Relaxed structures from a DFT study of Ru on W's site at the top of the slip by 1/2[1-11] on (110) in W (Im-3m)

They can include metastable forms and reference structures, such as a clean host or a free molecule. Learned potentials proposed many of the starting structures, and made any amorphous part.

A guest at one site (RuW119), relaxed in r2SCAN with the slip held:
120
Lattice="7.3183 -5.1748 0 1.8296 10.3497 0 0.4574 -1.2937 22.5901" pbc="T T T"
W 5.489 -3.882 1.031
W 1.83 -1.294 1.031
W 4.575 -1.293 1.03
W 7.318 -1.294 1.031
W 0.915 1.294 1.03
W 3.659 1.294 1.031
W 6.403 1.294 1.03
W 2.744 3.882 1.03
W 5.488 3.881 1.033
W 8.233 3.881 1.03
W 1.83 6.468 1.034
W 4.574 6.469 1.03
W 7.318 -5.174 3.274
W 3.659 -2.589 3.276
W 6.402 -2.587 3.275
W 2.746 0 3.275
W 5.488 0 3.276
W 8.232 0.001 3.272
W 1.83 2.587 3.274
W 4.575 2.587 3.272
W 7.318 2.587 3.277
W 3.659 5.174 3.277
W 6.403 5.175 3.272
W 2.746 7.762 3.273
W 5.489 -3.88 5.52
W 1.828 -1.295 5.517
W 4.574 -1.294 5.522
W 7.32 -1.293 5.517
W 0.915 1.294 5.518
W 3.659 1.292 5.52
W 6.403 1.293 5.516
W 2.745 3.885 5.508
W 5.489 3.881 5.517
W 8.232 3.878 5.508
W 1.83 6.469 5.519
W 4.575 6.469 5.515
W 7.312 -5.178 7.747
W 1.836 2.59 7.748
W 3.655 -2.586 7.756
W 6.411 -2.591 7.752
W 2.737 0.003 7.752
W 5.494 -0.001 7.757
W 8.235 -0.007 7.754
W 4.57 2.586 7.751
W 7.32 2.59 7.752
W 3.658 5.172 7.753
W 6.406 5.176 7.751
W 2.742 7.769 7.753
Ru 0.913 1.293 9.865
W 5.48 -3.876 9.987
W 1.825 -1.285 10.011
W 4.575 -1.293 9.981
W 7.323 -1.303 10.011
W 3.666 1.288 9.991
W 6.419 1.295 9.988
W 2.725 3.846 9.995
W 5.489 3.88 9.988
W 8.253 3.917 9.993
W 1.83 6.47 9.989
W 4.56 6.468 9.989
W 6.871 -3.867 12.356
W 3.196 -1.287 12.42
W 5.954 -1.301 12.423
W 2.276 1.281 12.36
W 5.024 1.3 12.42
W 7.768 1.289 12.425
W 1.382 3.903 12.447
W 4.115 3.885 12.421
W 6.862 3.878 12.422
W 3.21 6.473 12.426
W 5.953 6.463 12.42
W 2.277 9.032 12.445
W 7.778 -2.595 14.642
W 1.37 0.008 14.641
W 5.036 -2.592 14.652
W 4.112 0.004 14.653
W 6.857 0.001 14.669
W 3.2 2.586 14.656
W 5.943 2.587 14.662
W 8.69 2.587 14.667
W 2.288 5.175 14.667
W 5.034 5.175 14.661
W 7.777 5.176 14.656
W 4.12 7.761 14.668
W 6.863 -3.881 16.889
W 3.202 -1.292 16.89
W 5.946 -1.295 16.891
W 2.285 1.292 16.889
W 5.03 1.295 16.896
W 7.775 1.294 16.898
W 1.371 3.88 16.895
W 4.116 3.88 16.895
W 6.861 3.883 16.894
W 3.203 6.469 16.898
W 5.947 6.468 16.897
W 2.288 9.057 16.897
W 5.032 -2.587 19.134
W 7.775 -2.589 19.135
W 1.374 0.002 19.134
W 4.116 0 19.135
W 6.86 0 19.135
W 3.201 2.588 19.134
W 5.946 2.587 19.136
W 8.691 2.589 19.135
W 2.286 5.174 19.136
W 5.032 5.175 19.135
W 7.776 5.175 19.136
W 4.117 7.762 19.136
W 6.862 -3.881 21.379
W 3.202 -1.293 21.379
W 5.946 -1.295 21.38
W 2.286 1.293 21.38
W 5.031 1.294 21.378
W 7.776 1.293 21.381
W 1.372 3.881 21.379
W 4.116 3.881 21.38
W 6.862 3.882 21.38
W 3.202 6.469 21.379
W 5.947 6.468 21.38
W 2.287 9.056 21.38

A guest at one site (RuW119), relaxed in r2SCAN with the slip held:
120
Lattice="7.3183 -5.1748 0 1.8296 10.3497 0 0.4574 -1.2937 22.5901" pbc="T T T"
W 5.488 -3.88 1.033
W 1.83 -1.295 1.033
W 4.574 -1.293 1.031
W 7.318 -1.293 1.03
W 0.914 1.293 1.031
W 3.659 1.293 1.03
W 6.404 1.294 1.032
W 2.744 3.881 1.032
W 5.489 3.882 1.03
W 8.234 3.882 1.031
W 1.83 6.468 1.03
W 4.574 6.468 1.031
W 7.318 -5.175 3.279
W 3.659 -2.587 3.285
W 6.403 -2.587 3.274
W 2.745 -0.001 3.274
W 5.488 0 3.274
W 8.233 0 3.274
W 1.829 2.587 3.27
W 4.574 2.588 3.275
W 7.319 2.588 3.271
W 3.66 5.175 3.274
W 6.403 5.176 3.274
W 2.746 7.761 3.274
W 5.503 -3.892 5.53
W 1.815 -1.283 5.529
W 4.574 -1.293 5.516
W 7.317 -1.297 5.514
W 0.919 1.299 5.506
W 3.654 1.292 5.515
W 6.405 1.295 5.513
W 2.743 3.879 5.513
W 5.493 3.882 5.515
W 8.23 3.876 5.505
W 1.83 6.472 5.514
W 4.574 6.468 5.516
Ru 7.319 -5.174 7.749
W 3.659 -2.588 7.74
W 6.4 -2.579 7.746
W 5.497 0.005 7.744
W 8.233 0 7.745
W 1.813 2.567 7.742
W 4.574 2.587 7.744
W 7.335 2.608 7.742
W 3.65 5.169 7.744
W 2.748 7.754 7.745
W 2.751 -0.001 7.753
W 6.398 5.175 7.753
W 5.502 -3.89 9.954
W 1.816 -1.284 9.954
W 4.565 -1.293 9.988
W 7.321 -1.294 9.987
W 0.915 1.318 9.996
W 3.654 1.29 9.982
W 6.403 1.298 9.983
W 2.745 3.877 9.983
W 5.494 3.884 9.981
W 8.232 3.855 9.996
W 1.828 6.471 9.985
W 4.583 6.468 9.987
W 6.866 -3.873 12.402
W 3.199 -1.298 12.407
W 5.946 -1.286 12.424
W 2.289 1.291 12.428
W 5.027 1.295 12.42
W 7.776 1.294 12.417
W 1.373 3.879 12.418
W 4.121 3.88 12.421
W 6.859 3.882 12.428
W 3.201 6.462 12.424
W 5.949 6.472 12.405
W 2.282 9.05 12.402
W 5.032 -2.588 14.657
W 7.775 -2.587 14.662
W 1.372 0 14.657
W 4.116 -0.001 14.662
W 6.86 0 14.661
W 3.202 2.588 14.663
W 5.947 2.587 14.663
W 8.691 2.588 14.662
W 2.288 5.175 14.661
W 5.032 5.175 14.663
W 7.776 5.175 14.657
W 4.116 7.762 14.656
W 6.861 -3.881 16.895
W 3.202 -1.294 16.894
W 5.945 -1.294 16.897
W 2.286 1.293 16.896
W 5.031 1.294 16.896
W 7.777 1.294 16.896
W 1.372 3.881 16.896
W 4.117 3.881 16.896
W 6.862 3.882 16.896
W 3.202 6.469 16.898
W 5.947 6.469 16.894
W 2.287 9.056 16.894
W 5.031 -2.587 19.136
W 7.775 -2.588 19.136
W 1.372 -0.001 19.136
W 4.116 0 19.136
W 6.861 0 19.137
W 3.201 2.587 19.137
W 5.946 2.587 19.137
W 8.691 2.588 19.137
W 2.288 5.175 19.136
W 5.032 5.175 19.137
W 7.776 5.175 19.135
W 4.117 7.762 19.135
W 6.861 -3.881 21.381
W 3.202 -1.293 21.381
W 5.945 -1.294 21.381
W 2.287 1.294 21.38
W 5.031 1.294 21.382
W 7.776 1.293 21.38
W 1.372 3.881 21.382
W 4.117 3.881 21.381
W 6.861 3.881 21.382
W 3.202 6.469 21.381
W 5.946 6.468 21.38
W 2.287 9.056 21.381

A guest at one site (RuW119), relaxed in r2SCAN with the slip held:
120
Lattice="7.3183 -5.1748 0 1.8296 10.3497 0 0.4574 -1.2937 22.5901" pbc="T T T"
W 5.489 -3.881 1.033
W 1.83 -1.293 1.031
W 4.574 -1.293 1.042
W 7.318 -1.294 1.032
W 0.915 1.294 1.036
W 3.658 1.293 1.032
W 6.403 1.293 1.031
W 2.744 3.881 1.029
W 5.488 3.881 1.033
W 8.233 3.882 1.029
W 1.829 6.468 1.032
W 4.575 6.469 1.031
W 7.315 -5.181 3.266
W 3.659 -2.587 3.274
W 6.417 -2.598 3.289
W 2.731 0.011 3.289
W 5.489 -0.001 3.274
W 8.233 -0.004 3.274
W 1.832 2.593 3.266
W 4.57 2.586 3.274
W 7.319 2.589 3.273
W 3.658 5.173 3.273
W 6.407 5.177 3.274
W 2.745 7.767 3.274
W 5.48 -3.881 5.512
W 1.833 -1.303 5.51
W 4.574 -1.294 5.509
W 7.315 -1.285 5.51
Ru 0.915 1.293 5.519
W 3.668 1.294 5.513
W 6.41 1.302 5.51
W 2.73 3.861 5.509
W 5.489 3.881 5.511
W 8.247 3.901 5.508
W 1.83 6.468 5.511
W 4.568 6.461 5.51
W 3.662 -2.589 7.742
W 6.417 -2.597 7.724
W 2.731 0.009 7.724
W 5.485 0.001 7.742
W 8.235 -0.005 7.74
W 4.57 2.587 7.739
W 7.32 2.59 7.743
W 3.658 5.172 7.743
W 6.408 5.176 7.739
W 2.742 7.767 7.74
W 7.319 -5.181 7.753
W 1.828 2.594 7.753
W 5.494 -3.886 9.982
W 1.835 -1.297 9.983
W 4.574 -1.293 9.966
W 7.313 -1.29 9.984
W 0.915 1.294 9.971
W 3.654 1.299 9.982
W 6.402 1.293 9.983
W 2.747 3.88 9.991
W 5.488 3.881 9.983
W 8.231 3.881 9.99
W 1.83 6.468 9.98
W 4.575 6.47 9.983
W 6.86 -3.879 12.414
W 3.203 -1.292 12.414
W 5.947 -1.295 12.415
W 2.287 1.292 12.416
W 5.033 1.293 12.418
W 7.776 1.293 12.417
W 1.372 3.879 12.426
W 4.115 3.883 12.42
W 6.863 3.879 12.42
W 3.201 6.47 12.418
W 5.944 6.469 12.419
W 2.287 9.058 12.426
W 5.031 -2.587 14.661
W 7.775 -2.588 14.662
W 1.373 0.001 14.66
W 4.117 0 14.661
W 6.86 0.001 14.662
W 3.202 2.587 14.663
W 5.946 2.587 14.661
W 8.691 2.588 14.663
W 2.287 5.175 14.662
W 5.031 5.175 14.661
W 7.775 5.176 14.663
W 4.117 7.762 14.663
W 6.861 -3.881 16.896
W 3.202 -1.293 16.896
W 5.946 -1.294 16.897
W 2.287 1.293 16.897
W 5.031 1.293 16.898
W 7.776 1.294 16.898
W 1.372 3.881 16.897
W 4.116 3.881 16.898
W 6.861 3.881 16.897
W 3.203 6.468 16.897
W 5.947 6.469 16.898
W 2.287 9.056 16.898
W 5.031 -2.587 19.137
W 7.776 -2.588 19.139
W 1.373 0 19.138
W 4.116 0 19.138
W 6.861 0 19.139
W 3.202 2.588 19.137
W 5.946 2.587 19.139
W 8.691 2.587 19.137
W 2.287 5.175 19.139
W 5.032 5.175 19.138
W 7.776 5.175 19.139
W 4.116 7.762 19.139
W 6.86 -3.88 21.384
W 3.203 -1.295 21.384
W 5.946 -1.294 21.383
W 2.286 1.293 21.382
W 5.031 1.294 21.381
W 7.776 1.294 21.383
W 1.372 3.881 21.381
W 4.117 3.881 21.383
W 6.861 3.882 21.381
W 3.202 6.469 21.381
W 5.946 6.468 21.383
W 2.287 9.057 21.382

A guest at one site (RuW119), relaxed in r2SCAN with the slip held:
120
Lattice="7.3183 -5.1748 0 1.8296 10.3497 0 0.4574 -1.2937 22.5901" pbc="T T T"
W 5.502 -3.891 1.048
W 1.816 -1.283 1.048
W 4.574 -1.294 1.032
W 7.318 -1.298 1.033
W 0.919 1.298 1.024
W 3.655 1.292 1.033
W 6.404 1.296 1.03
W 2.743 3.879 1.03
W 5.493 3.883 1.033
W 8.23 3.876 1.023
W 1.829 6.473 1.033
W 4.574 6.469 1.031
Ru 7.319 -5.175 3.271
W 3.659 -2.587 3.27
W 6.4 -2.578 3.271
W 2.756 -0.001 3.272
W 5.495 0.01 3.27
W 8.233 0 3.271
W 1.814 2.565 3.271
W 4.574 2.587 3.271
W 7.333 2.61 3.271
W 3.652 5.165 3.27
W 6.392 5.175 3.271
W 2.748 7.753 3.271
W 5.502 -3.891 5.49
W 1.816 -1.284 5.49
W 4.574 -1.294 5.507
W 7.318 -1.298 5.506
W 0.916 1.299 5.518
W 3.656 1.292 5.506
W 6.405 1.296 5.509
W 2.743 3.879 5.509
W 5.492 3.883 5.506
W 8.231 3.877 5.518
W 1.83 6.473 5.506
W 4.574 6.469 5.507
W 7.318 -5.175 7.735
W 3.659 -2.588 7.728
W 6.402 -2.588 7.74
W 2.744 0 7.74
W 5.488 -0.001 7.74
W 8.233 0 7.741
W 1.831 2.587 7.743
W 4.574 2.588 7.74
W 7.316 2.588 7.744
W 3.659 5.176 7.74
W 6.404 5.176 7.74
W 2.746 7.762 7.74
W 5.488 -3.88 9.98
W 1.831 -1.295 9.979
W 4.573 -1.293 9.983
W 7.319 -1.295 9.985
W 0.913 1.292 9.982
W 3.66 1.29 9.985
W 6.405 1.295 9.98
W 2.742 3.88 9.98
W 5.488 3.885 9.985
W 8.235 3.883 9.983
W 1.829 6.47 9.986
W 4.575 6.468 9.983
W 6.861 -3.88 12.42
W 3.202 -1.292 12.42
W 5.944 -1.294 12.42
W 2.285 1.295 12.421
W 5.03 1.295 12.419
W 7.776 1.291 12.418
W 1.373 3.883 12.419
W 4.117 3.879 12.419
W 6.861 3.88 12.422
W 3.203 6.471 12.422
W 5.946 6.467 12.42
W 2.287 9.055 12.419
W 5.031 -2.588 14.664
W 7.775 -2.587 14.663
W 1.372 0.001 14.663
W 4.116 0 14.663
W 6.861 0 14.664
W 3.201 2.588 14.664
W 5.947 2.587 14.663
W 8.691 2.587 14.664
W 2.288 5.175 14.663
W 5.032 5.175 14.664
W 7.776 5.174 14.662
W 4.117 7.762 14.663
W 6.861 -3.881 16.9
W 3.202 -1.293 16.899
W 5.945 -1.294 16.899
W 2.287 1.294 16.898
W 5.031 1.294 16.901
W 7.776 1.292 16.898
W 1.372 3.882 16.901
W 4.117 3.881 16.899
W 6.861 3.881 16.9
W 3.202 6.469 16.9
W 5.946 6.468 16.899
W 2.287 9.056 16.898
W 5.032 -2.587 19.14
W 7.775 -2.587 19.138
W 1.372 -0.001 19.139
W 4.117 -0.001 19.138
W 6.861 0.001 19.141
W 3.201 2.587 19.141
W 5.946 2.588 19.138
W 8.691 2.588 19.139
W 2.288 5.175 19.138
W 5.031 5.175 19.14
W 7.775 5.176 19.142
W 4.117 7.761 19.141
W 6.861 -3.882 21.383
W 3.202 -1.294 21.384
W 5.945 -1.294 21.383
W 2.287 1.293 21.379
W 5.031 1.294 21.384
W 7.776 1.294 21.38
W 1.372 3.881 21.384
W 4.117 3.882 21.383
W 6.861 3.881 21.384
W 3.202 6.469 21.384
W 5.946 6.468 21.394
W 2.287 9.056 21.388

A guest at one site (RuW119), relaxed in r2SCAN with the slip held:
120
Lattice="7.3183 -5.1748 0 1.8296 10.3497 0 0.4574 -1.2937 22.5901" pbc="T T T"
W 5.477 -3.88 1.028
W 1.833 -1.303 1.029
W 4.574 -1.294 1.028
W 7.315 -1.285 1.028
Ru 0.915 1.292 1.03
W 3.67 1.293 1.029
W 6.41 1.304 1.028
W 2.729 3.859 1.028
W 5.489 3.881 1.028
W 8.249 3.904 1.028
W 1.83 6.469 1.029
W 4.567 6.459 1.029
W 7.315 -5.18 3.277
W 3.659 -2.587 3.268
W 6.418 -2.597 3.252
W 2.731 0.01 3.252
W 5.488 0 3.268
W 8.233 -0.004 3.267
W 1.832 2.593 3.278
W 4.57 2.586 3.267
W 7.319 2.589 3.269
W 3.658 5.173 3.269
W 6.407 5.176 3.267
W 2.744 7.767 3.267
W 5.488 -3.88 5.506
W 1.83 -1.293 5.506
W 4.574 -1.294 5.496
W 7.318 -1.294 5.506
W 0.915 1.294 5.502
W 3.659 1.293 5.506
W 6.402 1.293 5.506
W 2.745 3.88 5.51
W 5.489 3.881 5.506
W 8.232 3.882 5.51
W 1.83 6.468 5.506
W 4.575 6.469 5.506
W 7.319 -5.174 7.741
W 3.659 -2.587 7.741
W 6.402 -2.586 7.739
W 2.745 -0.001 7.739
W 5.489 0 7.741
W 8.233 0 7.742
W 1.829 2.586 7.741
W 4.574 2.587 7.743
W 7.32 2.588 7.741
W 3.659 5.174 7.74
W 6.403 5.176 7.743
W 2.744 7.762 7.742
W 5.488 -3.881 9.984
W 1.83 -1.293 9.984
W 4.574 -1.293 9.985
W 7.318 -1.296 9.984
W 0.915 1.294 9.985
W 3.659 1.293 9.983
W 6.403 1.293 9.984
W 2.746 3.881 9.985
W 5.489 3.881 9.981
W 8.233 3.882 9.986
W 1.83 6.468 9.981
W 4.573 6.471 9.984
W 6.861 -3.882 12.422
W 3.202 -1.294 12.42
W 5.946 -1.293 12.422
W 2.286 1.293 12.422
W 5.031 1.294 12.421
W 7.775 1.295 12.421
W 1.371 3.882 12.421
W 4.116 3.881 12.422
W 6.86 3.881 12.421
W 3.203 6.467 12.42
W 5.947 6.468 12.422
W 2.287 9.055 12.422
W 5.031 -2.587 14.665
W 7.776 -2.588 14.666
W 1.373 0 14.665
W 4.116 0 14.666
W 6.861 0 14.665
W 3.202 2.588 14.664
W 5.946 2.587 14.667
W 8.691 2.587 14.664
W 2.287 5.175 14.666
W 5.032 5.175 14.665
W 7.776 5.175 14.666
W 4.117 7.762 14.666
W 6.86 -3.88 16.902
W 3.203 -1.295 16.903
W 5.947 -1.294 16.901
W 2.287 1.293 16.901
W 5.031 1.293 16.899
W 7.776 1.294 16.901
W 1.372 3.881 16.899
W 4.116 3.881 16.901
W 6.861 3.881 16.899
W 3.202 6.468 16.899
W 5.946 6.468 16.901
W 2.287 9.057 16.9
W 7.776 -2.588 19.14
W 1.372 0 19.145
W 4.116 -0.001 19.14
W 6.86 -0.001 19.14
W 3.202 2.587 19.138
W 5.946 2.587 19.141
W 8.691 2.588 19.137
W 2.287 5.175 19.141
W 5.032 5.175 19.14
W 7.776 5.175 19.14
W 4.117 7.763 19.14
W 5.031 -2.587 19.151
W 6.876 -3.892 21.399
W 3.187 -1.283 21.4
W 5.946 -1.294 21.383
W 2.29 1.299 21.374
W 5.028 1.292 21.384
W 7.777 1.296 21.382
W 1.372 3.877 21.384
W 4.116 3.879 21.382
W 6.865 3.883 21.384
W 3.202 6.473 21.384
W 5.947 6.469 21.382
W 2.284 9.051 21.374
